Relaxed surfaces of SrThN2 (R-3m)

Miller indices refer to the conventional cell with roughly a = 3.8 Å, c = 17.9 Å. A slab's termination, or an adsorbate's site, needn't be the most stable one. Unless it was free, the lattice is the bulk crystal's, which may come from another functional.

A (10-14) slab (12 N, 6 Sr and 6 Th atoms), relaxed in r2SCAN:
24
Lattice="3.7251 0 0 0 7.4532 0 0 0 29.0718" pbc="T T F"
Sr 1.863 1.891 7.943
Th 1.863 5.57 8.021
N 0 4.006 8.059
N 0 7.268 8.189
N 1.863 5.772 10.363
Th 0 0.025 10.566
Sr 0 3.73 10.586
N 1.863 1.66 10.708
N 0 0.196 13.094
Th 1.863 1.866 13.219
Sr 1.863 5.593 13.223
N 0 3.538 13.379
N 1.863 2.053 15.693
Sr 0 7.452 15.849
Th 0 3.726 15.853
N 1.863 5.395 15.978
N 0 3.932 18.363
Sr 1.863 1.862 18.486
Th 1.863 5.567 18.506
N 0 7.273 18.709
N 1.863 5.777 20.883
N 1.863 1.586 21.013
Th 0 0.021 21.051
Sr 0 3.701 21.128

A (10-17) slab (28 N, 14 Sr and 14 Th atoms), relaxed in r2SCAN:
56
Lattice="7.4502 0 0 -1.8626 9.6805 0 0 0 29.8191" pbc="T T F"
Sr 5.574 9.161 7.805
N -0.176 7.58 8.634
N 3.897 7.57 8.647
Th 1.866 6.113 8.865
Th 5.592 5.936 9.009
N 0.099 4.522 9.417
N 3.635 4.524 9.411
Sr 1.874 2.614 9.837
Sr 5.551 2.519 9.893
N -0.022 0.515 10.178
N 3.752 0.633 10.674
Th 0.021 8.657 10.747
Th 3.714 8.632 10.769
N 1.86 6.971 11.046
N 5.594 6.91 11.198
Sr 0.035 5.033 11.901
Sr 3.691 5.032 11.903
N 5.615 3.039 12.547
N 1.835 3.048 12.604
Th 0.001 1.441 12.914
Th 3.721 1.409 12.9
N -0.037 9.45 13.153
N 3.761 9.45 13.214
Sr 5.599 7.548 13.826
Sr 1.855 7.545 13.88
N 0.024 5.609 14.641
N 3.697 5.555 14.566
Th 1.873 3.93 14.929
Th 5.578 3.95 14.89
N -0.024 2.27 15.178
N 3.754 2.324 15.253
Sr 5.595 0.334 15.939
Sr 1.851 0.331 15.993
N 1.827 8.11 16.605
N 5.625 8.11 16.666
Th -0.001 6.439 16.905
Th 3.729 6.471 16.919
N 5.616 4.831 17.215
N 1.835 4.841 17.272
Sr -0.035 2.846 17.918
Sr 3.759 2.848 17.916
N 1.856 0.969 18.621
N 5.591 0.908 18.774
Th 1.874 8.928 19.05
N 3.698 7.247 19.145
Th 5.567 8.903 19.072
N 0.022 7.365 19.642
Sr 1.9 5.36 19.926
Sr 5.576 5.266 19.982
N -0.099 3.358 20.402
N 3.816 3.356 20.408
Th 1.859 1.943 20.81
Th 5.584 1.766 20.954
N 0.176 0.3 21.185
N 3.553 0.309 21.172
Sr 0.014 8.399 22.014

A (0001) slab (12 N, 6 Sr and 6 Th atoms), relaxed in r2SCAN:
24
Lattice="3.7251 0 0 0 6.4521 0 0 0 33.8803" pbc="T T F"
Sr 0 0.313 8.15
N 1.863 5.689 9.451
N 0 2.046 9.848
Th 0 4.268 10.699
Th 1.863 1.095 11.026
N 1.863 3.365 12.05
N 0 6.365 12.213
Sr 1.863 5.326 13.848
Sr 0 2.164 13.94
N 1.863 1.093 15.647
N 0 4.288 15.676
Th 0 0 16.94
Th 1.863 3.226 16.94
N 0 2.164 18.204
N 1.863 5.359 18.234
Sr 0 4.288 19.94
Sr 1.863 1.126 20.032
N 0 0.087 21.667
N 1.863 3.088 21.831
Th 1.863 5.357 22.855
Th 0 2.184 23.181
N 0 4.406 24.032
N 1.863 0.763 24.429
Sr 0 6.139 25.73
